Relaxed structures from a DFT study of an adlayer of TaCp on N-terminated ε-TaN(10-11)

They can include metastable forms and reference structures, such as a clean host or a free molecule. Learned potentials proposed many of the starting structures, and made any amorphous part.

A slab (C45H45N84Ta93), relaxed in rev-vdW-DF2 with the first 98 atoms held:
267
Lattice="14.9646 0 0 -5.2147 13.088 0 0 0 27.5" pbc="T T F"
N 11.251 1.442 6
N 1.955 3.312 6
N 7.623 5.182 6
N -1.673 7.051 6
N 3.996 8.921 6
N 9.664 10.791 6
N 0.368 12.661 6
Ta 7.607 0.112 6.553
Ta 13.276 1.981 6.553
Ta 3.98 3.851 6.553
Ta 9.648 5.721 6.553
Ta 0.352 7.59 6.553
Ta 6.02 9.46 6.553
Ta -3.276 11.33 6.553
N 3.023 0.073 6.961
Ta 1.599 1.541 6.961
N 8.692 1.943 6.961
Ta 7.267 3.411 6.961
N -0.604 3.812 6.961
Ta -2.029 5.281 6.961
N 5.064 5.682 6.961
Ta 3.64 7.15 6.961
N 10.732 7.552 6.961
Ta 9.308 9.02 6.961
N 1.436 9.422 6.961
Ta 0.012 10.89 6.961
N 7.105 11.291 6.961
Ta 5.68 12.76 6.961
Ta 4.886 1.101 7.369
Ta 10.555 2.971 7.369
Ta 1.259 4.841 7.369
Ta 6.927 6.711 7.369
Ta -2.369 8.58 7.369
Ta 3.3 10.45 7.369
Ta 8.968 12.32 7.369
N -0.182 1.239 7.922
N 5.487 3.109 7.922
N 11.155 4.979 7.922
N 1.859 6.848 7.922
N 7.527 8.718 7.922
N -1.769 10.588 7.922
N 3.9 12.457 7.922
N 6.716 0.673 8.447
N 12.385 2.542 8.447
N 3.089 4.412 8.447
N 8.757 6.282 8.447
N -0.539 8.151 8.447
N 5.129 10.021 8.447
N -4.167 11.891 8.447
Ta 8.741 1.212 9
Ta -0.555 3.081 9
Ta 5.113 4.951 9
Ta 10.782 6.821 9
Ta 1.486 8.69 9
Ta 7.154 10.56 9
Ta -2.142 12.43 9
Ta 12.029 0.772 9.408
N 4.157 1.173 9.408
Ta 2.733 2.641 9.408
N 9.826 3.043 9.408
Ta 8.401 4.511 9.408
N 0.529 4.912 9.408
Ta -0.895 6.381 9.408
N 6.198 6.782 9.408
Ta 4.773 8.251 9.408
N -3.098 8.652 9.408
Ta 10.442 10.12 9.408
N 2.57 10.521 9.408
Ta 1.146 11.99 9.408
N 8.239 12.391 9.408
Ta 0.352 0.332 9.816
Ta 6.02 2.201 9.816
Ta 11.689 4.071 9.816
Ta 2.393 5.941 9.816
Ta 8.061 7.811 9.816
Ta -1.235 9.68 9.816
Ta 4.433 11.55 9.816
N 10.248 0.469 10.369
N 0.952 2.339 10.369
N 6.62 4.209 10.369
N 12.289 6.078 10.369
N 2.993 7.948 10.369
N 8.661 9.818 10.369
N -0.635 11.688 10.369
N 7.85 1.772 10.894
N -1.446 3.642 10.894
N 4.223 5.512 10.894
N 9.891 7.382 10.894
N 0.595 9.251 10.894
N 6.263 11.121 10.894
N -3.033 12.991 10.894
Ta 4.206 0.442 11.447
Ta 9.875 2.312 11.447
Ta 0.579 4.181 11.447
Ta 6.247 6.051 11.447
Ta -3.049 7.921 11.447
Ta 2.619 9.79 11.447
Ta 8.288 11.66 11.447
N 14.587 0.399 11.838
N 5.287 2.293 11.83
N 7.334 7.888 11.834
Ta 5.911 9.35 11.849
Ta -3.379 11.216 11.845
Ta 7.498 0.013 11.886
Ta 13.167 1.864 11.864
Ta 3.865 3.753 11.877
N 10.972 4.136 11.863
Ta 9.554 5.61 11.866
N 1.673 6.012 11.86
Ta 0.259 7.481 11.875
N -1.955 9.758 11.851
N 3.703 11.631 11.869
Ta 1.481 1.427 12.247
Ta 9.216 8.905 12.245
Ta 7.179 3.298 12.262
Ta 12.83 5.171 12.279
Ta 3.553 7.049 12.266
Ta -0.098 10.793 12.258
Ta 5.565 12.66 12.27
N 11.372 1.566 12.789
N 2.072 3.449 12.802
N 7.762 5.305 12.782
N -1.527 7.177 12.797
N 4.14 9.074 12.814
N 9.807 10.92 12.786
N 0.474 12.817 12.791
N 3.284 0.971 13.334
N 11.056 8.453 13.319
N 7.393 12.167 13.279
N 9.002 2.821 13.37
N -0.326 4.684 13.394
N 5.37 6.593 13.37
N 1.719 10.322 13.357
Ta 5.311 1.611 13.866
Ta 11.068 3.437 13.916
Ta 1.706 5.304 13.919
Ta 7.391 7.172 13.867
Ta -1.832 9.039 13.925
Ta 3.761 10.967 13.948
Ta 9.472 12.757 13.921
N 0.759 1.487 14.248
N 6.461 3.361 14.241
N 2.846 7.113 14.235
N 8.496 8.952 14.23
Ta -0.706 2.858 14.296
Ta 5.005 4.792 14.337
Ta 10.658 6.691 14.292
Ta 1.406 8.523 14.331
N -0.846 10.877 14.257
Ta 8.505 1.054 14.359
N 12.119 5.255 14.36
Ta 7.09 10.443 14.363
Ta -2.29 12.286 14.377
N 4.818 12.773 14.396
Ta 11.976 0.594 14.642
Ta 0.98 11.948 14.63
Ta 2.574 2.535 14.652
Ta 8.361 4.46 14.653
Ta -1.024 6.318 14.657
Ta 4.716 8.236 14.68
Ta 10.368 10.001 14.656
N 12.453 2.509 15.223
N 8.82 6.423 15.234
N 5.218 10.217 15.246
N -4.105 11.899 15.214
N 3.162 4.544 15.294
N -0.469 8.291 15.332
N 6.628 0.811 15.374
Ta 3.074 6.503 16.242
Ta 8.798 8.318 16.203
Ta 6.689 2.778 16.276
H 0.883 10.617 16.289
H 0.981 2.15 16.449
Ta 8.349 11.847 16.534
Ta 5.633 11.872 16.497
Ta 4.793 0.515 16.605
H 9.39 4.293 16.596
H 11.621 4.577 16.607
H 6.155 6.47 16.785
Ta 3.91 3.318 16.887
Ta 0.417 7.455 16.882
H 5.019 8.879 16.876
H -1.794 10.836 16.867
C 0.371 11.493 16.859
C 1.869 2.477 17.03
H 9.394 1.714 17.145
Ta 12.935 1.838 17.083
C 8.537 3.795 17.133
H -0.725 4.652 17.138
H 11.496 7.292 17.186
C 4.542 7.952 17.216
H -4.249 12.255 17.191
C 5.221 6.684 17.292
C -1.011 11.436 17.327
C 12.1 4.081 17.446
H 2.631 0.46 17.491
C 8.625 2.398 17.505
C 10.585 7.671 17.636
C 2.814 1.531 17.685
C -1.461 4.071 17.692
H 1.248 4.553 17.691
H 10.97 9.872 17.708
H 2.151 12.492 17.73
H -0.14 1.411 17.823
H -2.017 8.975 17.813
C 1.096 12.271 17.832
C 1.816 3.649 17.897
C 7.504 4.382 17.938
H 7.218 5.425 17.925
C 10.292 9.044 17.88
H 9.441 5.818 18.068
C 9.491 6.897 18.101
C 3.41 7.883 18.122
C -4.854 12.376 18.099
C 4.476 5.834 18.159
H -2.161 6.315 18.331
C -1.267 8.38 18.319
C 14.469 0.455 18.352
C 7.596 2.138 18.44
C 11.468 3.274 18.424
H 2.767 8.709 18.392
H 6.064 9.516 18.413
H 3.498 10.464 18.356
H 10.408 3.102 18.548
H 4.812 4.861 18.528
C -1.325 6.973 18.525
C 8.987 9.101 18.464
C 5.744 10.55 18.482
C 4.408 11.038 18.481
C 8.487 7.769 18.579
C 6.643 11.67 18.596
C -1.076 12.139 18.558
C 4.465 12.447 18.633
H 8.84 0.031 18.72
C 6.884 3.358 18.68
C 3.381 6.575 18.682
C 5.817 12.835 18.743
C -0.035 8.859 18.849
C 0.194 12.695 18.844
H 7.383 1.207 18.946
C 3.237 2.146 18.937
C -1.245 3.313 18.877
H 0.311 9.888 18.871
H 8.504 9.979 18.867
H 7.685 11.632 18.936
H 11.39 0.747 18.951
C 2.636 3.415 19.028
H 7.53 7.484 19.013
C -0.123 6.589 19.195
H -1.976 12.287 19.153
C 12.469 2.825 19.324
H -0.279 3.115 19.333
C -4.557 11.763 19.337
H 6.077 3.471 19.399
H 2.674 6.206 19.415
C 0.639 7.755 19.421
H 0.126 5.584 19.524
H -3.935 10.885 19.49
H 5.648 0.209 19.718
H 3.906 1.708 19.672
C 14.326 0.477 19.801
H 2.821 4.121 19.836
H 1.581 7.815 19.955
H 12.27 2.242 20.217
H 13.785 1.202 20.39
C 9.77 12.482 20.363
H 9.787 12.234 21.424

A slab (C50H50N84Ta94), relaxed in rev-vdW-DF2 with the first 98 atoms held:
278
Lattice="14.9646 0 0 -5.2147 13.088 0 0 0 27.5" pbc="T T F"
N 11.251 1.442 6
N 1.955 3.312 6
N 7.623 5.182 6
N -1.673 7.051 6
N 3.996 8.921 6
N 9.664 10.791 6
N 0.368 12.661 6
Ta 7.607 0.112 6.553
Ta 13.276 1.981 6.553
Ta 3.98 3.851 6.553
Ta 9.648 5.721 6.553
Ta 0.352 7.59 6.553
Ta 6.02 9.46 6.553
Ta -3.276 11.33 6.553
N 3.023 0.073 6.961
Ta 1.599 1.541 6.961
N 8.692 1.943 6.961
Ta 7.267 3.411 6.961
N -0.604 3.812 6.961
Ta -2.029 5.281 6.961
N 5.064 5.682 6.961
Ta 3.64 7.15 6.961
N 10.732 7.552 6.961
Ta 9.308 9.02 6.961
N 1.436 9.422 6.961
Ta 0.012 10.89 6.961
N 7.105 11.291 6.961
Ta 5.68 12.76 6.961
Ta 4.886 1.101 7.369
Ta 10.555 2.971 7.369
Ta 1.259 4.841 7.369
Ta 6.927 6.711 7.369
Ta -2.369 8.58 7.369
Ta 3.3 10.45 7.369
Ta 8.968 12.32 7.369
N -0.182 1.239 7.922
N 5.487 3.109 7.922
N 11.155 4.979 7.922
N 1.859 6.848 7.922
N 7.527 8.718 7.922
N -1.769 10.588 7.922
N 3.9 12.457 7.922
N 6.716 0.673 8.447
N 12.385 2.542 8.447
N 3.089 4.412 8.447
N 8.757 6.282 8.447
N -0.539 8.151 8.447
N 5.129 10.021 8.447
N -4.167 11.891 8.447
Ta 8.741 1.212 9
Ta -0.555 3.081 9
Ta 5.113 4.951 9
Ta 10.782 6.821 9
Ta 1.486 8.69 9
Ta 7.154 10.56 9
Ta -2.142 12.43 9
Ta 12.029 0.772 9.408
N 4.157 1.173 9.408
Ta 2.733 2.641 9.408
N 9.826 3.043 9.408
Ta 8.401 4.511 9.408
N 0.529 4.912 9.408
Ta -0.895 6.381 9.408
N 6.198 6.782 9.408
Ta 4.773 8.251 9.408
N -3.098 8.652 9.408
Ta 10.442 10.12 9.408
N 2.57 10.521 9.408
Ta 1.146 11.99 9.408
N 8.239 12.391 9.408
Ta 0.352 0.332 9.816
Ta 6.02 2.201 9.816
Ta 11.689 4.071 9.816
Ta 2.393 5.941 9.816
Ta 8.061 7.811 9.816
Ta -1.235 9.68 9.816
Ta 4.433 11.55 9.816
N 10.248 0.469 10.369
N 0.952 2.339 10.369
N 6.62 4.209 10.369
N 12.289 6.078 10.369
N 2.993 7.948 10.369
N 8.661 9.818 10.369
N -0.635 11.688 10.369
N 7.85 1.772 10.894
N -1.446 3.642 10.894
N 4.223 5.512 10.894
N 9.891 7.382 10.894
N 0.595 9.251 10.894
N 6.263 11.121 10.894
N -3.033 12.991 10.894
Ta 4.206 0.442 11.447
Ta 9.875 2.312 11.447
Ta 0.579 4.181 11.447
Ta 6.247 6.051 11.447
Ta -3.049 7.921 11.447
Ta 2.619 9.79 11.447
Ta 8.288 11.66 11.447
N 14.591 0.42 11.834
N 10.95 4.158 11.842
N 1.661 6.024 11.842
N 7.34 7.894 11.819
N -1.95 9.76 11.84
Ta 7.496 -0.001 11.877
Ta 13.171 1.88 11.88
N 5.292 2.271 11.874
Ta 3.878 3.737 11.854
Ta 9.531 5.622 11.891
Ta 0.235 7.486 11.859
Ta 5.932 9.359 11.861
Ta -3.377 11.219 11.856
N 3.71 11.627 11.868
Ta 12.823 5.17 12.249
Ta 9.216 8.908 12.247
Ta 1.499 1.435 12.262
Ta 7.154 3.305 12.284
Ta 3.537 7.056 12.255
Ta -0.076 10.77 12.259
Ta 5.577 12.663 12.278
N 11.389 1.573 12.834
N 2.101 3.46 12.79
N 7.758 5.314 12.841
N -1.564 7.185 12.755
N 4.159 9.059 12.786
N 9.8 10.923 12.79
N 0.485 12.792 12.789
N -0.307 4.714 13.329
N 5.35 6.575 13.297
N 11.027 8.403 13.337
N 7.4 12.223 13.325
N 3.303 0.897 13.405
N 8.96 2.839 13.362
N 1.789 10.261 13.37
Ta 7.412 7.225 13.847
Ta 5.362 1.542 13.938
Ta 11.003 3.429 13.885
Ta 1.735 5.351 13.882
Ta -1.922 9.039 13.878
Ta 3.879 10.882 13.932
Ta 9.462 12.816 13.892
N 12.06 5.258 14.239
N 0.757 1.552 14.288
Ta -0.711 2.96 14.317
N 6.411 3.406 14.268
N 2.845 7.157 14.295
N 8.521 8.981 14.275
N -0.83 10.83 14.258
Ta -2.372 12.187 14.348
N 4.884 12.731 14.289
Ta 8.636 1.081 14.441
Ta 5.019 4.881 14.444
Ta 10.576 6.665 14.395
Ta 1.332 8.493 14.354
Ta 7.131 10.478 14.39
Ta 2.603 2.573 14.633
Ta -0.99 6.294 14.626
Ta 4.724 8.08 14.642
Ta 10.393 10.015 14.618
Ta 1.06 11.809 14.638
Ta 11.915 0.679 14.731
Ta 8.245 4.436 14.744
N 3.106 4.563 15.168
N 5.286 10.017 15.243
N -0.596 8.279 15.318
N -4.171 11.912 15.319
N 6.688 0.733 15.38
N 12.436 2.647 15.383
N 8.693 6.455 15.422
H 4.282 2.216 15.487
H 2.651 11.467 15.72
Ta 12.384 4.591 16.204
H 0.941 4.539 16.266
Ta -0.517 10.098 16.276
H 7.085 3.312 16.393
Ta 6.677 6.415 16.415
Ta 8.799 8.48 16.407
Ta 8.927 11.826 16.436
C 9.098 0.668 16.608
H 0.466 1.46 16.555
Ta 10.434 2.554 16.61
H 2.855 6.58 16.678
H 5.833 12.571 16.732
C 5.323 4.656 16.8
Ta 6.109 9.164 16.93
C 6.698 4.166 16.97
Ta 0.173 7.217 16.97
Ta 1.923 12.799 17.045
C 10.469 0.359 17.069
Ta 3.186 3.939 17.077
H 4.051 11.276 17.148
H 2.724 0.983 17.183
C 1.173 5.095 17.196
H -2.629 10.001 17.208
C 0.036 0.771 17.276
C 2.163 6.183 17.428
H 3.074 8.798 17.37
H 12.918 1.518 17.493
H 7.629 2.204 17.533
H 11.385 5.984 17.539
H 11.513 7.816 17.488
C 8.541 1.624 17.615
H 5.172 1.902 17.735
C 13.669 0.785 17.764
C 4.416 10.517 17.828
H -3.459 12.508 17.764
C 2.939 1.808 17.858
C 5.157 5.577 17.938
C 10.547 8.057 17.91
C 3.946 9.177 17.905
C -4.485 12.806 17.942
H -1.547 7.739 18.022
C -1.912 9.959 18.049
H 4.284 6.175 18.137
H 10.705 10.251 18.125
C 4.259 2.246 18.21
H 10.371 3.752 18.209
C 7.267 4.705 18.171
H 9.527 6.083 18.193
C 10.097 9.371 18.193
C 11.541 3.888 18.324
C 0.233 5.142 18.276
C 11.867 5.318 18.284
C 9.512 7.159 18.296
C 10.627 0.98 18.361
H -0.591 4.446 18.423
C -1.109 8.749 18.353
H 0.374 10.35 18.391
H -0.707 12.895 18.407
H 8.273 4.502 18.535
H 0.951 2.504 18.648
C 0.87 11.302 18.59
C 9.481 1.749 18.67
C 2.034 2.567 18.669
C 1.765 6.831 18.671
C 8.784 9.286 18.736
C 5.494 10.678 18.724
C 0.298 12.617 18.698
C 8.337 12.839 18.731
C 6.313 5.55 18.761
C 8.442 7.913 18.82
C 4.742 8.519 18.9
H 6.044 11.595 18.876
C 9.588 12.203 18.858
H 11.494 0.926 18.999
H 8.2 10.104 19.132
C 0.635 6.141 19.176
H 2.271 7.652 19.168
C -2.059 10.71 19.245
C 6.485 0.354 19.332
C 4.156 3.196 19.267
H 4.599 7.522 19.295
H 7.542 7.523 19.263
C 2.127 11.326 19.252
H -2.574 11.661 19.349
H 7.475 12.6 19.342
C 5.687 9.442 19.398
H 2.756 10.464 19.424
C 2.791 3.417 19.52
C 12.383 5.728 19.527
H 6.374 1.409 19.569
H 9.371 2.367 19.561
C 12.045 3.466 19.623
H 9.832 11.42 19.565
H 4.987 3.705 19.743
H 6.423 6.078 19.706
C 2.392 12.632 19.671
H -2.319 6.745 19.809
C -0.816 8.881 19.77
H 12.041 2.454 20.017
H 0.111 6.356 20.1
H 2.376 4.143 20.216
H 6.426 9.239 20.169
H 3.302 12.967 20.16
C 12.517 4.576 20.325
C -1.371 10.053 20.273
H -0.218 8.197 20.363
H 12.958 4.545 21.322
H -1.246 10.423 21.29

A slab (C50H50N84Ta94), relaxed in rev-vdW-DF2 with the first 98 atoms held:
278
Lattice="14.9646 0 0 -5.2147 13.088 0 0 0 27.5" pbc="T T F"
N 11.251 1.442 6
N 1.955 3.312 6
N 7.623 5.182 6
N -1.673 7.051 6
N 3.996 8.921 6
N 9.664 10.791 6
N 0.368 12.661 6
Ta 7.607 0.112 6.553
Ta 13.276 1.981 6.553
Ta 3.98 3.851 6.553
Ta 9.648 5.721 6.553
Ta 0.352 7.59 6.553
Ta 6.02 9.46 6.553
Ta -3.276 11.33 6.553
N 3.023 0.073 6.961
Ta 1.599 1.541 6.961
N 8.692 1.943 6.961
Ta 7.267 3.411 6.961
N -0.604 3.812 6.961
Ta -2.029 5.281 6.961
N 5.064 5.682 6.961
Ta 3.64 7.15 6.961
N 10.732 7.552 6.961
Ta 9.308 9.02 6.961
N 1.436 9.422 6.961
Ta 0.012 10.89 6.961
N 7.105 11.291 6.961
Ta 5.68 12.76 6.961
Ta 4.886 1.101 7.369
Ta 10.555 2.971 7.369
Ta 1.259 4.841 7.369
Ta 6.927 6.711 7.369
Ta -2.369 8.58 7.369
Ta 3.3 10.45 7.369
Ta 8.968 12.32 7.369
N -0.182 1.239 7.922
N 5.487 3.109 7.922
N 11.155 4.979 7.922
N 1.859 6.848 7.922
N 7.527 8.718 7.922
N -1.769 10.588 7.922
N 3.9 12.457 7.922
N 6.716 0.673 8.447
N 12.385 2.542 8.447
N 3.089 4.412 8.447
N 8.757 6.282 8.447
N -0.539 8.151 8.447
N 5.129 10.021 8.447
N -4.167 11.891 8.447
Ta 8.741 1.212 9
Ta -0.555 3.081 9
Ta 5.113 4.951 9
Ta 10.782 6.821 9
Ta 1.486 8.69 9
Ta 7.154 10.56 9
Ta -2.142 12.43 9
Ta 12.029 0.772 9.408
N 4.157 1.173 9.408
Ta 2.733 2.641 9.408
N 9.826 3.043 9.408
Ta 8.401 4.511 9.408
N 0.529 4.912 9.408
Ta -0.895 6.381 9.408
N 6.198 6.782 9.408
Ta 4.773 8.251 9.408
N -3.098 8.652 9.408
Ta 10.442 10.12 9.408
N 2.57 10.521 9.408
Ta 1.146 11.99 9.408
N 8.239 12.391 9.408
Ta 0.352 0.332 9.816
Ta 6.02 2.201 9.816
Ta 11.689 4.071 9.816
Ta 2.393 5.941 9.816
Ta 8.061 7.811 9.816
Ta -1.235 9.68 9.816
Ta 4.433 11.55 9.816
N 10.248 0.469 10.369
N 0.952 2.339 10.369
N 6.62 4.209 10.369
N 12.289 6.078 10.369
N 2.993 7.948 10.369
N 8.661 9.818 10.369
N -0.635 11.688 10.369
N 7.85 1.772 10.894
N -1.446 3.642 10.894
N 4.223 5.512 10.894
N 9.891 7.382 10.894
N 0.595 9.251 10.894
N 6.263 11.121 10.894
N -3.033 12.991 10.894
Ta 4.206 0.442 11.447
Ta 9.875 2.312 11.447
Ta 0.579 4.181 11.447
Ta 6.247 6.051 11.447
Ta -3.049 7.921 11.447
Ta 2.619 9.79 11.447
Ta 8.288 11.66 11.447
N 14.604 0.396 11.837
Ta 13.176 1.863 11.831
N 5.293 2.279 11.848
N 1.662 6.049 11.809
N 7.338 7.883 11.84
Ta 7.501 0.006 11.873
Ta 3.876 3.751 11.873
N 10.971 4.149 11.865
Ta 9.549 5.61 11.876
Ta 0.23 7.495 11.862
Ta 5.92 9.357 11.863
N -1.96 9.753 11.87
Ta -3.385 11.218 11.887
N 3.712 11.631 11.867
Ta 1.508 1.434 12.248
Ta 7.168 3.297 12.265
Ta 12.828 5.188 12.276
Ta 3.552 7.057 12.266
Ta 9.211 8.903 12.27
Ta -0.104 10.78 12.281
Ta 5.584 12.664 12.275
N 11.395 1.593 12.773
N 2.077 3.456 12.8
N 7.751 5.288 12.793
N -1.551 7.179 12.8
N 4.137 9.071 12.815
N 9.787 10.902 12.818
N 0.484 12.778 12.794
N 9.007 2.842 13.331
N -0.316 4.733 13.262
N 1.719 10.335 13.326
N 7.419 12.194 13.308
N 3.301 0.951 13.361
N 5.351 6.584 13.414
N 11.045 8.446 13.361
Ta 1.707 5.362 13.819
Ta 5.323 1.545 13.885
Ta 11.084 3.454 13.938
Ta 7.39 7.148 13.862
Ta -1.887 9.009 13.935
Ta 3.761 10.939 13.932
Ta 9.487 12.776 13.893
N 0.812 1.483 14.231
Ta -0.577 2.94 14.247
Ta 8.59 1.076 14.311
N 6.394 3.393 14.261
Ta 4.877 4.772 14.342
Ta 10.64 6.657 14.314
N 2.811 7.153 14.256
N 8.476 8.928 14.277
Ta 7.049 10.426 14.318
N -0.849 10.865 14.347
Ta -2.36 12.263 14.316
N 4.861 12.761 14.349
N 12.144 5.25 14.437
Ta 1.356 8.583 14.381
Ta 12.049 0.728 14.615
Ta 2.612 2.611 14.657
Ta 8.356 4.375 14.678
Ta -0.908 6.248 14.689
Ta 4.673 8.273 14.703
Ta 10.321 9.985 14.723
Ta 1.08 11.895 14.674
N 12.569 2.656 15.231
N 6.748 0.733 15.279
N 2.966 4.594 15.297
N 8.803 6.346 15.276
N 5.242 10.181 15.261
N -0.546 8.184 15.427
N -4.227 11.972 15.398
H 6.162 5.907 16.099
H 0.481 1.1 16.181
Ta 6.77 2.598 16.168
Ta 8.66 8.185 16.218
H 3.601 11.485 16.24
H 13.438 0.653 16.264
Ta 3.012 6.508 16.292
Ta 5.633 12.046 16.317
Ta 0.953 4.309 16.44
Ta 12.973 4.336 16.392
Ta -0.517 10.122 16.377
H -1.997 12.825 16.351
H -3.216 10.162 16.487
H 3.124 1.842 16.729
H 9.355 4.15 16.663
C 5.256 6.104 16.699
Ta 2.103 9.796 16.835
C 12.652 0.207 16.923
H 10.408 5.836 16.947
H 5.539 8.301 16.902
C 2.124 2.295 16.968
C 0.895 1.451 17.145
C 8.491 3.632 17.147
C 4.893 7.44 17.14
H 8.301 11.231 17.128
Ta 0.49 7.522 17.185
C -2.034 12.066 17.174
H 9.316 1.522 17.251
C -2.768 10.742 17.327
H 11.323 1.917 17.447
H 4.599 4.101 17.404
H -2.318 7.237 17.361
C 3.658 11.478 17.408
C 11.265 5.484 17.507
C 7.595 11.973 17.497
H 1.895 12.829 17.467
C 11.616 0.895 17.645
C 8.564 2.237 17.568
C 4.582 5.176 17.556
C 12.471 6.221 17.714
Ta -4.285 12.346 17.678
C -0.007 2.48 17.792
H 7.089 5.241 17.803
C 7.397 4.212 17.877
C 2.43 12.003 17.917
H 13.921 2.255 18.04
C -0.826 11.947 17.968
C 2.141 3.242 18.093
H 4.845 9.687 18.073
H -0.123 12.764 18.108
C 11.351 4.263 18.235
H 6.926 9.605 18.191
C -1.946 9.935 18.216
H 9.598 10.198 18.213
C 3.962 10.3 18.186
H 10.566 3.525 18.35
C 4.035 7.269 18.299
C 7.753 8.917 18.279
C 9.143 9.226 18.283
C 7.631 7.508 18.431
H 10.94 7.914 18.423
C 9.865 8.012 18.377
C 7.485 1.992 18.465
C -1.644 5.417 18.54
C 3.886 5.882 18.541
H 6.698 6.973 18.548
C 8.922 6.961 18.506
C 6.615 11.867 18.537
C 6.745 3.195 18.605
C 0.817 3.351 18.582
H 3.03 3.629 18.569
H -2.261 8.985 18.623
C 5.867 13.081 18.579
H 9.147 5.913 18.654
C -0.882 10.737 18.696
C 12.612 4.237 18.868
H 3.659 8.04 18.948
H 7.281 1.072 18.999
H -0.68 5.69 18.951
C 2.06 11.244 19.04
H 10.218 0.172 19.219
H 5.854 3.318 19.216
H 0.681 8.746 19.152
C 2.989 10.188 19.213
H 6.453 11.047 19.228
H 3.316 5.433 19.346
H 0.508 3.978 19.418
H 12.978 3.441 19.514
C 0.252 7.796 19.531
H -0.248 10.43 19.516
H 13.962 0.783 19.61
C 14.831 0.138 19.695
H 1.24 11.468 19.712
C 1.224 0.544 19.785
H 1.599 1.56 19.771
H 2.196 6.723 19.843
H 8.691 11.198 19.801
C 9.583 11.808 19.754
C -4.045 11.338 19.854
C -3.192 12.477 19.874
H -2.111 12.467 19.948
H 2.973 9.481 20.04
H -3.74 10.302 19.952
C 1.158 6.823 20.107
H -1.822 8.369 20.29
C -0.934 7.749 20.369
C 0.515 6.162 21.144
C -0.776 6.747 21.31
H 0.944 5.374 21.764
H -1.522 6.447 22.045
